Relaxed structures from a DFT study of P on Y's site in YAl3N4 (Cm)

They can include metastable forms and reference structures, such as a clean host or a free molecule. Learned potentials proposed many of the starting structures, and made any amorphous part.

A periodic cell (Al27N36PY8, charge +2), relaxed in HSE06:
72
Lattice="0 -9.8123 0 9.1326 0 5.0285 -8.6343 -4.9061 5.0669" pbc="T T T"
N 0.104 -8.52 1.038
N 0.103 -1.289 1.039
N 0.146 -4.906 1.29
Al 1.875 -8.249 2.021
Al 1.875 -1.559 2.021
Al 1.844 -4.904 2.067
Al -1.366 -8.249 2.38
Al -1.348 -4.907 2.386
Al -1.366 -1.564 2.378
N -1.189 -6.594 3.335
N -1.189 -3.22 3.335
N -1.209 -9.813 3.404
N 4.701 -4.907 3.424
N 4.797 -8.2 3.493
N 4.796 -1.615 3.491
N 1.289 -8.187 3.85
N 1.29 -4.903 3.931
N 1.291 -1.622 3.851
N -4.633 -9.809 3.963
N -4.658 -6.503 4.013
N -4.657 -3.303 4.013
Al 0.401 -9.811 4.425
Al 0.415 -6.549 4.39
Al 0.416 -3.258 4.389
Al -5.522 -11.445 4.487
Al -5.522 -8.175 4.488
Al 6.382 -8.13 4.537
Al 6.323 -4.904 4.453
Al 6.382 -1.679 4.535
Al -5.553 -4.904 4.61
Y -2.696 -9.813 5.039
P 9.102 -9.811 5.034
Y 3.208 -8.145 5.035
Y -2.663 -6.513 5.041
Y -2.662 -3.301 5.04
Y 3.21 -1.665 5.035
Y -8.609 -11.491 5.058
Y -8.609 -8.132 5.058
Y 3.204 -4.906 5.058
N 3.326 -9.812 6.338
N -2.575 -11.472 6.369
N -2.575 -8.155 6.368
N -5.866 -11.483 6.513
N 0.094 -9.811 6.47
N 6.002 -8.169 6.499
N -5.867 -8.138 6.514
N 0.125 -6.549 6.509
N 3.285 -6.512 6.457
N -2.468 -4.907 6.476
N 5.99 -4.904 6.496
N 0.124 -3.261 6.511
N 3.284 -3.3 6.457
N 6.002 -1.639 6.498
N -5.733 -4.904 6.579
Al -0.867 -11.44 7.128
Al 5.022 -9.81 7.117
Al -0.867 -8.183 7.128
Al 5.023 -6.515 7.159
Al -0.746 -4.905 7.153
Al 5.022 -3.294 7.159
Al 1.802 -13.031 7.545
Al -4.023 -11.471 7.521
Al 1.86 -9.814 7.476
Al -4.023 -8.157 7.52
Al 1.803 -6.596 7.544
Al -3.982 -4.907 7.551
N 1.985 -11.419 8.494
N 1.984 -8.209 8.494
N 1.688 -4.908 8.892
N -1.394 -11.429 9.013
N -1.394 -8.191 9.013
N -1.025 -4.904 9.242

A periodic cell (Al27N36PY8, charge +1, net moment 1 μB), relaxed in HSE06:
72
Lattice="0 -9.8123 0 9.1326 0 5.0285 -8.6343 -4.9061 5.0669" pbc="T T T"
P 0.085 -9.81 0.127
N 0.231 -8.493 1.152
N 0.144 -4.905 1.249
N 0.23 -1.317 1.152
Al 1.838 -4.904 2.045
Al 1.939 -8.235 2.067
Al 1.939 -1.574 2.067
Al -1.34 -8.253 2.372
Al -1.334 -4.907 2.371
Al -1.339 -1.56 2.371
N -1.164 -6.591 3.313
N -1.164 -3.222 3.312
N -1.203 -9.813 3.413
N 4.692 -8.163 3.448
N 4.693 -4.908 3.421
N 4.693 -1.653 3.447
N 1.305 -8.183 3.896
N 1.288 -4.904 3.917
N 1.305 -1.626 3.897
N -4.642 -9.809 3.963
N -4.657 -6.519 3.998
N -4.656 -3.287 3.996
Al 0.411 -9.811 4.443
Al 6.322 -8.181 4.442
Al 0.418 -6.547 4.406
Al 6.319 -4.904 4.437
Al 0.418 -3.261 4.406
Al 6.323 -1.627 4.442
Al -5.536 -11.443 4.486
Al -5.537 -8.177 4.486
Al -5.517 -4.904 4.622
Y -2.703 -9.814 5.038
Y 9.126 -6.624 5.028
Y -2.667 -6.549 4.988
Y 3.198 -4.906 5.048
Y -2.666 -3.265 4.988
Y 9.126 -3.185 5.028
Y 3.205 -8.145 5.069
Y 3.206 -1.664 5.069
N -2.558 -4.908 6.33
N -2.583 -11.467 6.367
N 3.326 -9.811 6.371
N -2.583 -8.161 6.367
N -5.852 -11.461 6.506
N 0.087 -9.811 6.479
N -5.853 -8.16 6.507
N 6.006 -8.171 6.486
N 0.099 -6.535 6.508
N 3.272 -6.495 6.467
N 5.991 -4.904 6.494
N 0.1 -3.275 6.509
N 3.272 -3.316 6.466
N 6.007 -1.636 6.485
N -5.71 -4.904 6.584
Al -0.879 -11.447 7.13
Al 5.037 -9.81 7.116
Al -0.879 -8.176 7.129
Al 5.022 -6.519 7.146
Al -0.872 -4.905 7.137
Al 5.023 -3.289 7.146
Al -4.051 -11.455 7.501
Al 1.844 -9.814 7.494
Al -4.051 -8.173 7.5
Al -3.974 -4.908 7.534
Al 1.79 -13.064 7.565
Al 1.789 -6.564 7.564
N 1.962 -11.43 8.502
N 1.961 -8.198 8.502
N -1.493 -4.904 8.948
N 1.767 -4.906 8.918
N -1.418 -11.441 9.003
N -1.418 -8.179 9.004

A periodic cell (Al27N36PY8), relaxed in HSE06:
72
Lattice="0 -9.8123 0 9.1326 0 5.0285 -8.6343 -4.9061 5.0669" pbc="T T T"
P -0.736 -9.81 0.688
N 0.122 -8.461 1.176
N 0.139 -4.907 1.241
N 0.12 -1.347 1.179
Al 1.867 -8.266 2.023
Al 1.828 -4.905 2.047
Al 1.867 -1.544 2.025
Al -1.418 -11.349 2.433
Al -1.419 -8.279 2.434
Al -1.335 -4.909 2.383
N -1.208 -6.58 3.361
N 4.718 -4.908 3.422
N -1.205 -3.237 3.36
N 4.771 -8.198 3.481
N 4.772 -1.619 3.479
N -1.238 -9.817 3.56
N 1.282 -8.193 3.875
N 1.276 -4.905 3.91
N 1.285 -1.617 3.878
N -4.653 -9.809 3.961
N -4.62 -6.522 3.999
N -4.618 -3.286 3.999
N 7.512 -9.81 4.181
Al 0.401 -6.555 4.409
Al 0.403 -3.255 4.409
Al -5.518 -11.463 4.466
Al 0.392 -9.812 4.486
Al -5.519 -8.159 4.466
Al 6.344 -8.138 4.535
Al -5.631 -4.905 4.484
Al 6.342 -4.905 4.465
Al 6.345 -1.672 4.534
Y -8.589 -11.553 5.044
Y 3.197 -8.167 5.031
Y -8.589 -8.07 5.048
Y 3.2 -4.907 5.035
Y 3.199 -1.645 5.032
Y -2.757 -9.816 5.102
Y -2.655 -6.499 5.068
Y -2.653 -3.317 5.067
N -2.568 -11.487 6.399
N 3.322 -9.812 6.355
N -2.568 -8.143 6.399
N 3.339 -6.537 6.378
N 3.341 -3.277 6.377
N -5.854 -11.478 6.519
N 0.106 -9.812 6.519
N -5.857 -8.143 6.519
N 5.953 -8.144 6.516
N 0.131 -6.563 6.476
N -2.433 -4.908 6.517
N 6.011 -4.905 6.488
N 0.131 -3.249 6.478
N 5.955 -1.665 6.516
N -5.727 -4.905 6.557
Al -0.845 -11.457 7.133
Al 5.013 -9.811 7.122
Al -0.845 -8.167 7.133
Al 5.03 -6.517 7.146
Al 5.031 -3.294 7.146
Al -0.675 -4.906 7.21
Al -4.033 -11.475 7.527
Al 1.871 -9.815 7.504
Al -4.034 -8.155 7.527
Al 1.875 -6.504 7.53
Al -3.986 -4.908 7.536
Al 1.875 -3.314 7.53
N 2.003 -11.449 8.472
N 2.001 -8.181 8.474
N 1.917 -4.909 8.502
N -1.393 -11.447 9.023
N -1.392 -8.175 9.024

A periodic cell (Al27N36PY8, charge +1, net moment 1 μB), relaxed in HSE06:
72
Lattice="0 -9.8123 0 9.1326 0 5.0285 -8.6343 -4.9061 5.0669" pbc="T T T"
Y 0.005 -6.568 0.03
Y 0.005 -3.24 0.029
N 0.115 -8.529 1.023
N 0.115 -1.283 1.024
N 0.114 -4.904 1.343
Al 1.882 -8.253 2.019
Al 1.882 -1.556 2.02
Al 1.829 -4.904 2.08
Al -1.361 -11.345 2.358
Al -1.361 -8.281 2.359
Al -1.392 -4.907 2.507
N -1.132 -6.689 3.292
N -1.135 -3.126 3.293
N -1.196 -9.814 3.398
N 4.692 -4.908 3.406
N 4.789 -8.195 3.498
N 4.79 -1.621 3.497
N 1.324 -8.201 3.853
N 1.295 -4.903 3.944
N 1.324 -1.609 3.854
N -4.634 -9.81 3.974
N -4.675 -6.519 4.01
N -4.675 -3.288 4.008
Al 0.413 -9.811 4.421
Al 0.423 -6.565 4.38
Al 6.311 -4.904 4.448
Al 0.423 -3.244 4.38
Al -5.532 -11.442 4.496
Al -5.531 -8.179 4.497
Al 6.381 -8.133 4.529
Al 6.38 -1.677 4.528
Al -5.539 -4.904 4.604
Y -2.68 -9.814 5.045
Y -2.637 -6.477 4.971
Y -2.641 -3.334 4.971
Y 3.22 -8.148 5.051
Y 3.216 -4.905 5.063
Y 3.22 -1.662 5.05
N -2.572 -11.483 6.363
N 3.315 -9.812 6.363
N -2.573 -8.144 6.36
N -5.879 -11.481 6.513
N 0.088 -9.812 6.465
N 5.993 -8.179 6.49
N -5.878 -8.139 6.514
N 0.128 -6.552 6.513
N 3.274 -6.511 6.466
N -2.483 -4.907 6.504
N 5.953 -4.903 6.455
N 0.129 -3.258 6.515
N 3.274 -3.3 6.465
N 5.994 -1.629 6.488
N -5.729 -4.904 6.572
Al -0.88 -11.45 7.126
Al 5.016 -9.81 7.128
Al -0.88 -8.174 7.124
Al -0.761 -4.905 7.13
Al 5.018 -6.503 7.162
Al 5.018 -3.305 7.16
Al -4.015 -11.476 7.507
Al 1.838 -9.814 7.488
Al -4.015 -8.152 7.506
Al 1.794 -13.027 7.555
Al 1.793 -6.601 7.555
Al -3.977 -4.907 7.551
N 1.962 -11.415 8.515
N 1.962 -8.214 8.515
N 1.695 -4.908 8.878
N -1.396 -11.432 9.016
N -1.397 -8.19 9.014
N -1.019 -4.904 9.237
P 0.477 -4.905 10.082

A periodic cell (Al27N36PY8, charge +2), relaxed in DD-RSH-CAM:
72
Lattice="0 -9.8123 0 9.1326 0 5.0285 -8.6343 -4.9061 5.0669" pbc="T T T"
N 0.102 -8.522 1.036
N 0.101 -1.287 1.036
N 0.142 -4.906 1.286
Al 1.875 -8.251 2.019
Al 1.875 -1.557 2.019
Al 1.838 -4.904 2.063
Al -1.366 -11.374 2.378
Al -1.366 -8.252 2.38
Al -1.345 -4.908 2.386
N -1.188 -6.595 3.335
N -1.188 -3.219 3.335
N -1.209 -9.813 3.403
N 4.705 -4.907 3.428
N 4.802 -8.201 3.495
N 4.801 -1.615 3.493
N 1.29 -8.188 3.848
N 1.292 -1.62 3.849
N 1.289 -4.903 3.927
N -4.634 -9.809 3.963
N -4.66 -6.502 4.014
N -4.659 -3.304 4.014
Al 0.399 -9.811 4.42
Al 0.415 -6.55 4.382
Al 0.416 -3.257 4.381
Al -5.524 -11.445 4.485
Al -5.524 -8.175 4.485
Al 6.383 -8.127 4.539
Al 6.323 -4.904 4.453
Al 6.382 -1.681 4.537
Al -5.555 -4.904 4.613
Y -2.698 -9.813 5.039
P 9.103 -9.811 5.035
Y 3.209 -8.146 5.034
Y -2.663 -6.513 5.041
Y -2.663 -3.301 5.041
Y 3.212 -1.664 5.034
Y -8.608 -11.493 5.055
Y -8.609 -8.129 5.056
Y 3.201 -4.906 5.058
N 3.325 -9.812 6.337
N -2.575 -11.472 6.368
N -2.575 -8.155 6.368
N -5.868 -11.483 6.514
N 0.092 -9.811 6.472
N 6 -8.169 6.503
N -5.869 -8.137 6.515
N 0.124 -6.55 6.514
N 3.283 -6.513 6.455
N -2.466 -4.907 6.474
N 5.987 -4.904 6.501
N 0.124 -3.26 6.515
N 3.282 -3.299 6.454
N 6.001 -1.639 6.501
N -5.731 -4.904 6.582
Al -0.871 -11.44 7.128
Al 5.018 -9.81 7.117
Al -0.87 -8.183 7.128
Al 5.017 -6.513 7.16
Al -0.744 -4.905 7.151
Al 5.016 -3.296 7.16
Al 1.804 -13.026 7.543
Al -4.016 -11.47 7.523
Al 1.863 -9.814 7.476
Al -4.016 -8.159 7.523
Al 1.805 -6.602 7.543
Al -3.975 -4.907 7.552
N 1.987 -11.418 8.493
N 1.986 -8.21 8.494
N 1.689 -4.908 8.9
N -1.394 -11.428 9.014
N -1.394 -8.191 9.014
N -1.02 -4.904 9.245

A periodic cell (Al27N36PY8, charge +1, net moment 1 μB), relaxed in DD-RSH-CAM:
72
Lattice="0 -9.8123 0 9.1326 0 5.0285 -8.6343 -4.9061 5.0669" pbc="T T T"
P 0.09 -9.811 0.13
N 0.234 -8.495 1.151
N 0.141 -4.905 1.247
N 0.233 -1.315 1.152
Al 1.834 -4.904 2.043
Al 1.938 -8.237 2.066
Al 1.938 -1.572 2.065
Al -1.338 -8.256 2.372
Al -1.331 -4.908 2.371
Al -1.337 -1.558 2.372
N -1.163 -6.592 3.314
N -1.163 -3.222 3.313
N -1.201 -9.813 3.413
N 4.695 -8.163 3.448
N 4.696 -4.908 3.425
N 4.695 -1.653 3.447
N 1.306 -8.183 3.895
N 1.287 -4.904 3.915
N 1.306 -1.626 3.895
N -4.642 -9.808 3.964
N -4.657 -6.519 3.999
N -4.657 -3.287 3.998
Al 0.411 -9.811 4.438
Al 6.321 -8.179 4.441
Al 0.418 -6.548 4.399
Al 6.319 -4.904 4.435
Al 0.418 -3.26 4.399
Al 6.321 -1.629 4.44
Al -5.536 -11.443 4.484
Al -5.537 -8.176 4.484
Al -5.518 -4.904 4.626
Y -2.704 -9.814 5.037
Y 9.127 -6.627 5.026
Y -2.668 -6.549 4.99
Y 3.196 -4.906 5.049
Y -2.667 -3.264 4.99
Y 9.127 -3.183 5.026
Y 3.206 -8.146 5.067
Y 3.206 -1.663 5.067
N -2.558 -4.907 6.329
N -2.583 -11.465 6.367
N 3.325 -9.812 6.369
N -2.583 -8.162 6.366
N -5.853 -11.461 6.508
N 0.086 -9.811 6.481
N -5.854 -8.16 6.509
N 6.004 -8.172 6.49
N 0.098 -6.535 6.513
N 3.271 -6.497 6.464
N 5.989 -4.904 6.5
N 0.099 -3.274 6.515
N 3.272 -3.314 6.463
N 6.006 -1.636 6.489
N -5.708 -4.904 6.587
Al -0.883 -11.446 7.129
Al 5.032 -9.81 7.116
Al -0.883 -8.176 7.129
Al 5.017 -6.518 7.147
Al -0.874 -4.905 7.135
Al 5.018 -3.289 7.147
Al -4.046 -11.454 7.503
Al 1.848 -9.814 7.494
Al -4.046 -8.174 7.502
Al -3.973 -4.908 7.533
Al 1.793 -13.058 7.565
Al 1.792 -6.57 7.564
N 1.965 -11.429 8.504
N 1.964 -8.2 8.503
N -1.509 -4.903 8.94
N 1.773 -4.906 8.926
N -1.418 -11.44 9.003
N -1.418 -8.179 9.004

A periodic cell (Al27N36PY8), relaxed in DD-RSH-CAM:
72
Lattice="0 -9.8123 0 9.1326 0 5.0285 -8.6343 -4.9061 5.0669" pbc="T T T"
P -0.736 -9.81 0.69
N 0.115 -8.464 1.177
N 0.136 -4.907 1.241
N 0.113 -1.345 1.179
Al 1.863 -8.268 2.022
Al 1.823 -4.905 2.046
Al 1.863 -1.541 2.023
Al -1.42 -11.348 2.434
Al -1.421 -8.281 2.435
Al -1.333 -4.909 2.384
N -1.207 -6.58 3.362
N 4.722 -4.908 3.425
N -1.204 -3.236 3.361
N 4.776 -8.199 3.483
N 4.777 -1.619 3.482
N -1.238 -9.817 3.561
N 1.281 -8.194 3.875
N 1.276 -4.905 3.909
N 1.284 -1.616 3.877
N -4.652 -9.809 3.96
N -4.618 -6.524 3.997
N -4.617 -3.283 3.997
N 7.515 -9.81 4.188
Al 0.4 -6.555 4.404
Al 0.402 -3.254 4.404
Al -5.519 -11.463 4.462
Al 0.389 -9.812 4.484
Al -5.52 -8.159 4.462
Al 6.345 -8.136 4.538
Al -5.626 -4.905 4.48
Al 6.342 -4.905 4.465
Al 6.346 -1.673 4.536
Y -8.588 -11.554 5.043
Y 3.197 -8.169 5.029
Y -8.589 -8.069 5.047
Y 3.199 -4.907 5.034
Y 3.2 -1.643 5.03
Y -2.757 -9.816 5.103
Y -2.656 -6.5 5.068
Y -2.653 -3.316 5.067
N -2.568 -11.486 6.399
N 3.321 -9.813 6.355
N -2.568 -8.144 6.399
N 3.34 -6.539 6.372
N 3.341 -3.275 6.372
N -5.856 -11.478 6.521
N 0.105 -9.812 6.523
N -5.859 -8.142 6.521
N 5.951 -8.144 6.52
N 0.13 -6.563 6.481
N -2.437 -4.908 6.515
N 6.009 -4.905 6.492
N 0.13 -3.249 6.483
N 5.953 -1.666 6.52
N -5.729 -4.905 6.561
Al -0.849 -11.457 7.134
Al 5.009 -9.811 7.121
Al -0.849 -8.167 7.134
Al 5.026 -6.518 7.144
Al 5.027 -3.293 7.144
Al -0.68 -4.906 7.207
Al -4.027 -11.474 7.53
Al 1.875 -9.815 7.504
Al -4.027 -8.155 7.53
Al 1.881 -6.506 7.528
Al -3.983 -4.908 7.538
Al 1.881 -3.312 7.527
N 2.005 -11.449 8.473
N 2.003 -8.182 8.474
N 1.934 -4.909 8.489
N -1.393 -11.446 9.024
N -1.392 -8.175 9.025

A periodic cell (Al27N36PY8, charge +1, net moment 1 μB), relaxed in DD-RSH-CAM:
72
Lattice="0 -9.8123 0 9.1326 0 5.0285 -8.6343 -4.9061 5.0669" pbc="T T T"
Y 0.007 -6.572 0.026
Y 0.006 -3.237 0.024
N 0.113 -8.531 1.022
N 0.113 -1.281 1.022
N 0.114 -4.904 1.335
Al 1.883 -8.255 2.018
Al 1.883 -1.554 2.018
Al 1.824 -4.904 2.076
Al -1.361 -11.344 2.361
Al -1.361 -8.281 2.361
Al -1.384 -4.907 2.5
N -1.134 -6.688 3.293
N -1.137 -3.128 3.294
N -1.197 -9.813 3.399
N 4.696 -4.908 3.411
N 4.793 -8.196 3.5
N 4.793 -1.62 3.499
N 1.324 -8.202 3.851
N 1.294 -4.903 3.939
N 1.323 -1.608 3.852
N -4.634 -9.81 3.973
N -4.676 -6.518 4.011
N -4.676 -3.29 4.008
Al 0.411 -9.811 4.415
Al 0.422 -6.566 4.371
Al 6.311 -4.904 4.449
Al 0.422 -3.243 4.371
Al -5.531 -11.443 4.492
Al -5.531 -8.178 4.493
Al 6.38 -8.129 4.532
Al 6.379 -1.68 4.531
Al -5.543 -4.905 4.607
Y -2.682 -9.813 5.046
P 9.111 -9.811 5.019
Y 3.221 -8.149 5.05
Y -2.64 -6.481 4.973
Y -2.643 -3.331 4.974
Y 3.221 -1.661 5.049
Y 3.213 -4.906 5.062
N -2.57 -11.48 6.363
N 3.315 -9.812 6.361
N -2.572 -8.146 6.361
N -5.88 -11.482 6.513
N 0.088 -9.812 6.469
N 5.992 -8.179 6.493
N -5.879 -8.139 6.514
N 0.127 -6.553 6.519
N 3.272 -6.512 6.463
N -2.482 -4.907 6.502
N 5.95 -4.903 6.459
N 0.128 -3.258 6.522
N 3.271 -3.299 6.461
N 5.993 -1.629 6.492
N -5.728 -4.904 6.576
Al -0.881 -11.449 7.127
Al 5.012 -9.81 7.128
Al -0.882 -8.174 7.126
Al -0.761 -4.905 7.129
Al 5.012 -6.502 7.162
Al 5.012 -3.306 7.16
Al -4.006 -11.474 7.511
Al 1.844 -9.814 7.488
Al -4.008 -8.154 7.51
Al 1.795 -13.022 7.553
Al 1.795 -6.606 7.553
Al -3.971 -4.907 7.552
N 1.966 -11.413 8.514
N 1.966 -8.215 8.514
N 1.693 -4.908 8.887
N -1.396 -11.431 9.018
N -1.397 -8.19 9.016
N -1.015 -4.904 9.242
